Relaxed structures from a DFT study of Sc on Co's site at the basal ⟨a⟩ edge dislocation in Co (P63/mmc)

They can include metastable forms and reference structures, such as a clean host or a free molecule. Learned potentials proposed many of the starting structures, and made any amorphous part.

The defect in the dipole's cell (Co743Sc, net moment 1231.3 μB), relaxed in RPBE with the first 500 atoms held:
744
Lattice="39.1538 0 0 0.0682 24.4975 2.1788 0 0 8.7151" pbc="T T T"
Co 9.427 5.296 0.511
Co 12.111 5.293 0.528
Co 4.012 5.225 0.642
Co 6.728 5.303 0.561
Co 14.832 5.261 0.603
Co 19.924 0.987 0.742
Co 38.115 0.956 0.746
Co 1.569 1.085 0.725
Co 17.309 1.12 0.718
Co 4.181 1.202 0.7
Co 14.694 1.227 0.691
Co 6.795 1.272 0.68
Co 9.428 1.291 0.673
Co 12.07 1.279 0.676
Co 25.227 4.828 0.71
Co 27.77 4.785 0.712
Co 30.311 4.782 0.713
Co 32.853 4.818 0.712
Co 22.678 4.904 0.705
Co 35.397 4.888 0.71
Co 20.113 5.01 0.694
Co 37.952 4.985 0.704
Co 1.378 5.101 0.686
Co 17.511 5.135 0.667
Co 27.724 0.73 0.791
Co 30.327 0.726 0.792
Co 25.126 0.775 0.777
Co 32.924 0.762 0.779
Co 35.516 0.841 0.763
Co 22.529 0.862 0.76
Co 5.88 9.446 0.857
Co 10.704 9.447 0.927
Co 8.297 9.457 0.914
Co 13.114 9.45 0.887
Co 8.098 3.301 1.234
Co 10.758 3.294 1.22
Co 2.815 3.167 1.345
Co 16.056 3.208 1.316
Co 5.452 3.277 1.287
Co 13.414 3.287 1.257
Co 29.032 2.748 1.447
Co 23.881 2.838 1.432
Co 26.457 2.773 1.443
Co 31.605 2.765 1.446
Co 34.178 2.823 1.438
Co 21.295 2.939 1.408
Co 36.756 2.914 1.421
Co 0.197 3.033 1.391
Co 18.688 3.068 1.37
Co 31.555 6.834 1.409
Co 34.058 6.886 1.416
Co 36.555 6.968 1.428
Co 39.034 7.077 1.449
Co 36.426 11.074 1.426
Co 36.335 15.195 1.408
Co 19.091 7.109 1.463
Co 2.326 7.209 1.496
Co 16.668 7.256 1.538
Co 38.873 11.199 1.466
Co 2.159 11.333 1.507
Co 38.774 15.333 1.453
Co 2.073 15.455 1.482
Co 4.541 15.55 1.504
Co 7.018 15.61 1.521
Co 9.498 15.634 1.53
Co 11.977 15.621 1.527
Co 14.454 15.571 1.511
Co 4.726 7.351 1.606
Co 4.603 11.448 1.552
Co 7.053 11.51 1.598
Co 9.497 11.519 1.625
Co 11.937 11.513 1.614
Co 14.385 11.471 1.573
Co 7.105 7.394 1.748
Co 14.284 7.38 1.679
Co 9.499 7.357 1.81
Co 11.901 7.366 1.789
Co 8.084 5.301 2.708
Co 10.768 5.293 2.689
Co 13.466 5.29 2.739
Co 2.685 5.163 2.847
Co 16.184 5.202 2.819
Co 5.364 5.279 2.782
Co 34.017 8.931 2.846
Co 36.408 13.135 2.837
Co 36.248 17.255 2.838
Co 23.828 0.813 2.948
Co 21.228 0.921 2.93
Co 36.815 0.895 2.934
Co 0.264 1.021 2.915
Co 2.875 1.147 2.892
Co 18.617 1.054 2.909
Co 5.487 1.244 2.867
Co 16.001 1.18 2.883
Co 8.109 1.286 2.854
Co 10.75 1.288 2.852
Co 13.384 1.26 2.861
Co 26.499 4.802 2.89
Co 29.041 4.779 2.891
Co 31.582 4.795 2.891
Co 34.124 4.849 2.89
Co 23.953 4.862 2.887
Co 36.673 4.933 2.886
Co 0.084 5.042 2.875
Co 21.398 4.954 2.88
Co 18.818 5.07 2.862
Co 36.488 9.019 2.867
Co 38.945 9.135 2.894
Co 2.234 9.27 2.934
Co 38.848 13.268 2.879
Co 2.138 13.397 2.919
Co 38.682 17.392 2.898
Co 2 17.507 2.923
Co 4.494 17.596 2.936
Co 14.507 17.618 2.94
Co 6.996 17.656 2.944
Co 9.501 17.681 2.947
Co 12.005 17.668 2.946
Co 1.774 21.559 2.94
Co 17.234 21.588 2.938
Co 4.356 21.657 2.92
Co 6.929 21.723 2.91
Co 12.077 21.736 2.91
Co 14.652 21.68 2.919
Co 9.502 21.751 2.907
Co 26.424 0.747 2.964
Co 29.026 0.724 2.973
Co 31.626 0.739 2.966
Co 34.22 0.796 2.95
Co 16.754 9.315 2.956
Co 4.665 9.403 2.997
Co 14.325 9.43 3.032
Co 4.591 13.5 2.958
Co 14.402 13.522 2.971
Co 7.047 13.562 2.987
Co 9.499 13.581 2.998
Co 11.949 13.57 2.994
Co 35.703 21.3 3.024
Co 38.328 21.434 2.974
Co 9.501 9.449 3.107
Co 7.091 9.462 3.068
Co 11.908 9.45 3.091
Co 6.774 3.299 3.437
Co 9.428 3.297 3.399
Co 12.088 3.293 3.412
Co 1.503 3.099 3.549
Co 17.375 3.14 3.523
Co 4.133 3.23 3.496
Co 14.736 3.26 3.465
Co 25.169 2.801 3.617
Co 27.744 2.755 3.625
Co 30.319 2.752 3.626
Co 32.892 2.789 3.622
Co 22.59 2.884 3.6
Co 35.466 2.864 3.609
Co 19.995 3.001 3.57
Co 38.051 2.971 3.586
Co 32.807 6.855 3.591
Co 35.308 6.923 3.6
Co 37.798 7.02 3.615
Co 1.109 7.141 3.646
Co 35.2 11.022 3.585
Co 37.65 11.134 3.625
Co 37.553 15.265 3.612
Co 0.845 15.397 3.647
Co 3.142 19.59 3.646
Co 15.861 19.616 3.647
Co 5.689 19.667 3.643
Co 8.231 19.712 3.642
Co 10.772 19.718 3.642
Co 13.314 19.685 3.644
Co 36.955 23.383 3.635
Co 0.411 23.512 3.613
Co 18.601 23.545 3.607
Co 3.012 23.633 3.595
Co 5.606 23.722 3.579
Co 13.402 23.739 3.573
Co 15.998 23.662 3.589
Co 8.2 23.768 3.565
Co 10.802 23.773 3.561
Co 17.873 7.18 3.671
Co 3.531 7.281 3.721
Co 0.939 11.266 3.665
Co 3.38 11.396 3.708
Co 15.61 11.429 3.727
Co 3.305 15.506 3.672
Co 5.779 15.585 3.692
Co 8.258 15.627 3.706
Co 10.738 15.632 3.709
Co 13.216 15.601 3.699
Co 37.147 19.369 3.677
Co 0.583 19.487 3.654
Co 31.726 23.219 3.678
Co 34.343 23.275 3.661
Co 15.473 7.331 3.782
Co 5.828 11.487 3.755
Co 8.277 11.519 3.794
Co 10.717 11.517 3.803
Co 13.16 11.499 3.775
Co 5.916 7.396 3.861
Co 13.095 7.382 3.925
Co 8.299 7.373 3.97
Co 10.701 7.354 3.988
Co 6.728 5.302 4.919
Co 9.427 5.296 4.868
Co 12.111 5.294 4.886
Co 14.694 1.227 5.049
Co 6.795 1.272 5.037
Co 9.428 1.291 5.031
Co 12.07 1.279 5.034
Co 1.378 5.101 5.043
Co 17.511 5.135 5.024
Co 4.011 5.226 4.999
Co 14.831 5.261 4.96
Co 35.254 8.971 5.035
Co 37.628 13.2 5.037
Co 27.724 0.73 5.149
Co 25.126 0.775 5.135
Co 32.924 0.762 5.137
Co 35.516 0.841 5.121
Co 22.529 0.862 5.118
Co 19.924 0.987 5.099
Co 38.115 0.956 5.104
Co 1.569 1.085 5.083
Co 17.309 1.12 5.075
Co 4.181 1.202 5.058
Co 25.227 4.828 5.067
Co 27.77 4.785 5.07
Co 30.311 4.782 5.07
Co 32.853 4.818 5.07
Co 22.678 4.904 5.063
Co 35.397 4.888 5.068
Co 20.113 5.01 5.052
Co 37.952 4.985 5.061
Co 37.719 9.074 5.058
Co 1.014 9.201 5.09
Co 3.45 9.34 5.14
Co 0.915 13.334 5.078
Co 3.363 13.453 5.117
Co 37.459 17.326 5.054
Co 0.76 17.452 5.092
Co 3.245 17.555 5.109
Co 5.744 17.63 5.119
Co 13.257 17.647 5.123
Co 8.248 17.673 5.125
Co 10.753 17.679 5.126
Co 0.477 21.499 5.134
Co 3.067 21.612 5.108
Co 15.941 21.639 5.106
Co 5.642 21.695 5.093
Co 8.215 21.742 5.087
Co 10.789 21.749 5.087
Co 13.364 21.713 5.092
Co 30.327 0.726 5.15
Co 5.88 9.446 5.214
Co 15.539 9.382 5.171
Co 13.114 9.45 5.245
Co 5.819 13.536 5.153
Co 8.274 13.576 5.174
Co 10.724 13.579 5.176
Co 13.175 13.552 5.164
Co 34.384 21.243 5.232
Co 37.018 21.367 5.176
Co 10.704 9.447 5.285
Co 8.297 9.457 5.272
Co 5.452 3.278 5.645
Co 8.099 3.301 5.591
Co 10.759 3.294 5.577
Co 13.414 3.287 5.615
Co 0.197 3.033 5.748
Co 18.688 3.068 5.727
Co 2.815 3.167 5.703
Co 16.056 3.208 5.674
Co 6.902 23.75 5.75
Co 9.5 23.775 5.739
Co 12.103 23.761 5.744
Co 29.031 2.748 5.805
Co 23.881 2.838 5.789
Co 26.457 2.773 5.801
Co 31.605 2.765 5.803
Co 34.178 2.823 5.795
Co 21.295 2.939 5.766
Co 36.756 2.914 5.778
Co 31.555 6.834 5.767
Co 34.058 6.886 5.774
Co 36.555 6.968 5.786
Co 19.091 7.109 5.82
Co 39.034 7.077 5.806
Co 36.426 11.074 5.784
Co 38.873 11.199 5.823
Co 36.335 15.195 5.766
Co 38.774 15.333 5.81
Co 2.073 15.455 5.839
Co 38.447 19.429 5.842
Co 1.865 19.542 5.828
Co 4.416 19.633 5.823
Co 6.96 19.694 5.821
Co 9.501 19.72 5.82
Co 12.043 19.706 5.822
Co 14.587 19.655 5.824
Co 33.036 23.24 5.85
Co 35.649 23.324 5.827
Co 38.261 23.447 5.803
Co 19.906 23.478 5.797
Co 1.712 23.575 5.783
Co 17.298 23.608 5.777
Co 4.309 23.683 5.766
Co 14.7 23.706 5.76
Co 2.326 7.209 5.854
Co 16.668 7.256 5.895
Co 2.159 11.333 5.865
Co 4.603 11.448 5.91
Co 14.385 11.471 5.93
Co 4.541 15.55 5.861
Co 7.018 15.61 5.879
Co 9.498 15.634 5.888
Co 11.977 15.621 5.884
Co 14.454 15.571 5.869
Co 35.831 19.305 5.878
Co 4.726 7.352 5.964
Co 14.284 7.38 6.036
Co 7.053 11.51 5.956
Co 9.497 11.519 5.982
Co 11.937 11.513 5.972
Co 7.105 7.393 6.106
Co 11.901 7.366 6.147
Co 9.498 7.357 6.167
Co 10.768 5.293 7.047
Co 5.364 5.28 7.14
Co 8.084 5.301 7.065
Co 13.467 5.29 7.097
Co 2.875 1.147 7.249
Co 5.487 1.244 7.225
Co 16.001 1.18 7.24
Co 8.109 1.286 7.211
Co 10.75 1.288 7.21
Co 13.385 1.26 7.218
Co 26.499 4.802 7.247
Co 29.041 4.779 7.249
Co 31.582 4.795 7.249
Co 34.124 4.849 7.248
Co 23.953 4.862 7.244
Co 36.673 4.933 7.244
Co 0.084 5.042 7.233
Co 21.398 4.954 7.237
Co 18.818 5.07 7.22
Co 2.685 5.163 7.205
Co 16.184 5.202 7.176
Co 34.017 8.931 7.204
Co 36.488 9.019 7.225
Co 36.408 13.135 7.194
Co 38.848 13.268 7.237
Co 36.248 17.255 7.195
Co 26.424 0.747 7.322
Co 29.026 0.724 7.33
Co 31.626 0.739 7.323
Co 23.828 0.813 7.305
Co 34.22 0.796 7.308
Co 21.228 0.921 7.288
Co 36.815 0.895 7.292
Co 0.264 1.021 7.273
Co 18.617 1.054 7.266
Co 38.945 9.135 7.252
Co 2.234 9.27 7.291
Co 16.754 9.314 7.314
Co 2.138 13.397 7.276
Co 4.591 13.5 7.315
Co 14.402 13.522 7.328
Co 7.047 13.562 7.345
Co 38.682 17.392 7.256
Co 2 17.507 7.28
Co 4.494 17.596 7.293
Co 14.507 17.618 7.297
Co 6.996 17.656 7.302
Co 9.501 17.681 7.305
Co 12.005 17.668 7.304
Co 38.328 21.434 7.332
Co 1.774 21.558 7.298
Co 17.234 21.588 7.296
Co 4.356 21.658 7.278
Co 6.929 21.723 7.268
Co 12.077 21.736 7.267
Co 14.652 21.68 7.276
Co 9.502 21.751 7.265
Co 4.665 9.403 7.354
Co 14.325 9.43 7.389
Co 7.091 9.461 7.426
Co 11.908 9.45 7.449
Co 9.499 13.581 7.356
Co 11.949 13.57 7.351
Co 35.703 21.3 7.382
Co 9.501 9.449 7.464
Co 6.773 3.299 7.794
Co 9.428 3.296 7.756
Co 12.088 3.293 7.769
Co 14.736 3.26 7.823
Co 19.995 3.001 7.927
Co 38.051 2.971 7.944
Co 1.503 3.099 7.906
Co 17.375 3.14 7.881
Co 4.133 3.23 7.853
Co 32.807 6.855 7.948
Co 35.2 11.022 7.943
Co 5.605 23.722 7.937
Co 13.402 23.739 7.93
Co 15.998 23.662 7.947
Co 8.2 23.768 7.922
Co 10.802 23.773 7.919
Co 25.169 2.801 7.975
Co 27.744 2.755 7.982
Co 30.319 2.752 7.983
Co 32.892 2.789 7.979
Co 22.59 2.884 7.958
Co 35.466 2.864 7.967
Co 35.308 6.923 7.958
Co 37.798 7.02 7.973
Co 1.109 7.141 8.003
Co 17.873 7.18 8.028
Co 37.65 11.134 7.982
Co 0.939 11.266 8.022
Co 37.553 15.265 7.969
Co 0.845 15.397 8.005
Co 3.305 15.506 8.03
Co 5.779 15.585 8.049
Co 37.147 19.368 8.035
Co 0.583 19.487 8.012
Co 3.142 19.59 8.003
Co 15.861 19.616 8.005
Co 5.689 19.667 8
Co 8.231 19.712 7.999
Co 10.772 19.718 8
Co 13.314 19.685 8.001
Co 31.726 23.219 8.035
Co 34.343 23.275 8.018
Co 36.955 23.383 7.993
Co 0.411 23.512 7.971
Co 18.601 23.545 7.965
Co 3.012 23.633 7.953
Co 3.531 7.281 8.078
Co 15.473 7.33 8.139
Co 3.38 11.396 8.066
Co 15.61 11.429 8.085
Co 5.828 11.487 8.112
Co 13.16 11.5 8.132
Co 8.258 15.627 8.063
Co 10.738 15.632 8.067
Co 13.216 15.601 8.056
Co 5.916 7.397 8.218
Co 8.276 11.519 8.152
Co 10.717 11.517 8.16
Co 8.298 7.372 8.327
Co 10.701 7.354 8.346
Co 13.095 7.382 8.282
Co 35.254 8.971 9.392
Co 37.719 9.074 9.416
Co 1.014 9.201 9.448
Co 37.628 13.2 9.395
Co 0.915 13.334 9.435
Co 37.459 17.326 9.411
Co 0.76 17.452 9.449
Co 5.642 21.695 9.45
Co 8.215 21.742 9.444
Co 10.789 21.749 9.444
Co 13.364 21.713 9.449
Co 3.45 9.34 9.498
Co 15.539 9.382 9.529
Co 3.363 13.453 9.475
Co 5.819 13.536 9.511
Co 8.274 13.576 9.531
Co 10.724 13.579 9.534
Co 13.175 13.551 9.521
Co 3.245 17.555 9.466
Co 5.744 17.63 9.477
Co 13.257 17.647 9.48
Co 8.248 17.673 9.482
Co 10.753 17.679 9.484
Co 37.018 21.367 9.533
Co 0.477 21.499 9.492
Co 3.066 21.612 9.465
Co 15.941 21.639 9.463
Co 34.384 21.243 9.589
Co 1.712 23.575 10.14
Co 17.298 23.608 10.134
Co 4.309 23.683 10.124
Co 6.902 23.75 10.108
Co 14.7 23.706 10.117
Co 9.5 23.776 10.097
Co 12.103 23.761 10.102
Co 35.831 19.305 10.236
Co 38.447 19.429 10.2
Co 1.865 19.542 10.185
Co 4.416 19.632 10.18
Co 6.96 19.694 10.178
Co 9.501 19.72 10.178
Co 12.043 19.706 10.179
Co 14.587 19.655 10.181
Co 33.036 23.24 10.207
Co 35.649 23.324 10.184
Co 38.261 23.447 10.16
Co 19.906 23.478 10.154
Co 26.547 6.835 1.41
Co 29.052 6.814 1.408
Co 24.045 6.893 1.418
Co 21.554 6.984 1.432
Co 26.616 10.912 1.359
Co 29.068 10.908 1.36
Co 31.519 10.925 1.362
Co 24.161 10.973 1.387
Co 33.973 10.978 1.388
Co 21.71 11.088 1.437
Co 21.787 15.212 1.408
Co 19.267 11.227 1.478
Co 16.83 11.369 1.524
Co 19.36 15.361 1.455
Co 16.916 15.483 1.488
Co 29.086 17.143 2.532
Co 26.7 17.265 2.541
Co 31.484 17.117 2.574
Co 26.659 12.895 2.736
Co 29.088 12.968 2.73
Co 31.523 12.976 2.744
Co 33.86 17.12 2.707
Co 24.263 17.283 2.683
Co 26.583 8.876 2.834
Co 29.063 8.857 2.824
Co 31.541 8.876 2.83
Co 24.149 12.952 2.784
Co 33.968 13.027 2.788
Co 21.722 13.145 2.843
Co 21.883 17.271 2.837
Co 24.102 8.934 2.851
Co 21.635 9.031 2.871
Co 19.186 9.164 2.905
Co 19.287 13.294 2.884
Co 16.849 13.427 2.93
Co 19.458 17.421 2.897
Co 16.994 17.535 2.925
Co 22.456 21.332 3.029
Co 19.834 21.464 2.975
Co 27.769 21.229 3.129
Co 30.413 21.196 3.126
Co 33.064 21.207 3.081
Co 25.096 21.25 3.086
Co 27.965 15.042 3.408
Co 30.316 15.042 3.426
Co 27.851 10.904 3.548
Co 30.296 10.912 3.537
Co 32.709 15.041 3.478
Sc 25.469 15.087 3.513
Co 27.8 6.82 3.588
Co 30.304 6.819 3.588
Co 22.797 6.935 3.603
Co 25.295 6.86 3.593
Co 20.317 7.043 3.624
Co 25.388 10.943 3.563
Co 32.747 10.946 3.552
Co 22.924 11.018 3.603
Co 20.483 11.154 3.635
Co 22.945 15.144 3.553
Co 35.126 15.126 3.554
Co 20.564 15.289 3.616
Co 21.21 23.412 3.632
Co 18.047 11.301 3.68
Co 18.135 15.427 3.653
Co 15.684 15.532 3.679
Co 34.492 19.245 3.73
Co 21.007 19.397 3.682
Co 18.42 19.518 3.658
Co 26.452 23.237 3.674
Co 29.096 23.214 3.685
Co 23.826 23.305 3.657
Co 29.067 19.195 3.847
Co 31.765 19.195 3.807
Co 23.665 19.302 3.773
Co 26.388 19.278 3.799
Co 27.831 17.082 4.712
Co 30.263 17.134 4.722
Co 32.66 17.099 4.809
Co 27.824 13.01 4.902
Co 30.287 12.972 4.911
Co 32.737 12.997 4.944
Co 23.111 17.147 4.943
Co 25.464 17.305 4.868
Co 25.342 8.901 5.025
Co 27.82 8.858 5.008
Co 30.298 8.867 5.005
Co 32.779 8.9 5.016
Co 22.868 8.972 5.041
Co 25.398 12.913 5.013
Co 22.979 13.118 4.989
Co 35.188 13.075 4.992
Co 20.517 13.217 5.04
Co 35.046 17.183 4.959
Co 20.69 17.355 5.049
Co 20.412 9.1 5.066
Co 17.969 9.239 5.106
Co 18.075 13.365 5.086
Co 15.627 13.479 5.13
Co 18.235 17.481 5.093
Co 15.753 17.58 5.112
Co 18.532 21.529 5.134
Co 23.775 21.292 5.242
Co 21.145 21.391 5.179
Co 26.436 21.236 5.299
Co 29.085 21.198 5.313
Co 31.743 21.196 5.285
Co 29.09 15.044 5.6
Co 31.492 15.036 5.626
Co 26.624 10.918 5.737
Co 29.066 10.92 5.714
Co 31.518 10.927 5.721
Co 33.973 10.979 5.746
Co 26.689 15.036 5.725
Co 33.909 15.072 5.692
Co 26.547 6.837 5.769
Co 29.052 6.814 5.766
Co 24.045 6.894 5.776
Co 21.553 6.984 5.79
Co 24.15 10.971 5.765
Co 21.71 11.101 5.79
Co 19.267 11.229 5.836
Co 24.208 15.102 5.786
Co 21.786 15.209 5.77
Co 19.361 15.362 5.815
Co 16.916 15.483 5.846
Co 19.712 19.457 5.847
Co 17.138 19.57 5.83
Co 25.138 23.263 5.849
Co 22.515 23.356 5.824
Co 16.83 11.37 5.882
Co 33.132 19.202 5.946
Co 22.332 19.316 5.881
Co 27.776 23.221 5.859
Co 30.412 23.209 5.859
Co 27.727 19.188 6.004
Co 30.419 19.198 6.005
Co 25.021 19.312 5.998
Co 29.07 17.144 6.882
Co 31.474 17.116 6.93
Co 26.668 17.115 6.968
Co 26.631 12.983 7.137
Co 29.07 12.974 7.081
Co 31.515 12.981 7.101
Co 33.965 13.029 7.145
Co 33.856 17.12 7.063
Co 24.29 17.186 7.083
Co 24.105 8.937 7.215
Co 26.579 8.88 7.197
Co 29.06 8.862 7.181
Co 31.54 8.878 7.187
Co 21.638 9.037 7.229
Co 24.176 13.034 7.176
Co 21.735 13.152 7.195
Co 19.294 13.297 7.242
Co 21.896 17.276 7.179
Co 19.188 9.166 7.262
Co 16.851 13.428 7.287
Co 19.465 17.419 7.255
Co 16.996 17.535 7.282
Co 19.835 21.462 7.333
Co 33.066 21.208 7.437
Co 22.456 21.326 7.381
Co 27.756 21.2 7.482
Co 30.42 21.2 7.478
Co 25.105 21.252 7.47
Co 27.891 15.048 7.805
Co 30.29 15.044 7.782
Co 32.699 15.041 7.832
Co 27.799 6.82 7.944
Co 30.303 6.82 7.944
Co 25.295 6.858 7.949
Co 27.846 10.915 7.9
Co 30.293 10.917 7.893
Co 32.745 10.948 7.909
Co 25.388 10.959 7.922
Co 25.451 15.054 7.861
Co 35.122 15.127 7.91
Co 23.011 15.15 7.915
Co 22.797 6.936 7.96
Co 20.318 7.044 7.98
Co 22.93 11.031 7.954
Co 20.487 11.159 7.992
Co 18.049 11.302 8.037
Co 20.582 15.289 7.972
Co 18.142 15.426 8.01
Co 15.686 15.532 8.037
Co 21.014 19.393 8.042
Co 18.421 19.517 8.015
Co 26.46 23.238 8.031
Co 29.092 23.209 8.037
Co 23.823 23.301 8.014
Co 21.211 23.41 7.99
Co 34.491 19.244 8.088
Co 23.656 19.287 8.112
Co 26.396 19.203 8.183
Co 29.088 19.207 8.186
Co 31.772 19.195 8.162
Co 30.286 17.136 9.076
Co 27.887 17.161 9.082
Co 25.479 17.09 9.203
Co 32.672 17.1 9.166
Co 25.406 13.033 9.345
Co 27.86 12.975 9.278
Co 30.297 12.972 9.266
Co 32.742 12.996 9.3
Co 35.189 13.075 9.348
Co 23.083 17.199 9.307
Co 35.05 17.183 9.316
Co 25.341 8.893 9.38
Co 27.824 8.86 9.364
Co 30.302 8.865 9.361
Co 32.78 8.899 9.373
Co 22.865 8.977 9.398
Co 20.409 9.098 9.422
Co 22.948 13.09 9.356
Co 20.51 13.22 9.398
Co 18.071 13.365 9.442
Co 20.682 17.352 9.408
Co 18.232 17.482 9.449
Co 17.968 9.239 9.463
Co 15.626 13.479 9.487
Co 15.752 17.581 9.469
Co 21.145 21.391 9.536
Co 18.531 21.529 9.491
Co 26.439 21.232 9.648
Co 31.745 21.198 9.642
Co 23.772 21.282 9.6
Co 29.103 21.219 9.66
Co 26.716 15.074 9.937
Co 31.5 15.037 9.98
Co 24.202 15.102 10.007
Co 29.106 15.051 9.953
Co 33.912 15.071 10.05
Co 19.712 19.459 10.202
Co 17.138 19.571 10.187
Co 27.776 23.222 10.216
Co 30.415 23.214 10.219
Co 25.139 23.264 10.201
Co 22.517 23.354 10.182
Co 33.13 19.203 10.308
Co 22.34 19.328 10.257
Co 25.052 19.272 10.288
Co 30.428 19.202 10.366
Co 27.772 19.25 10.352
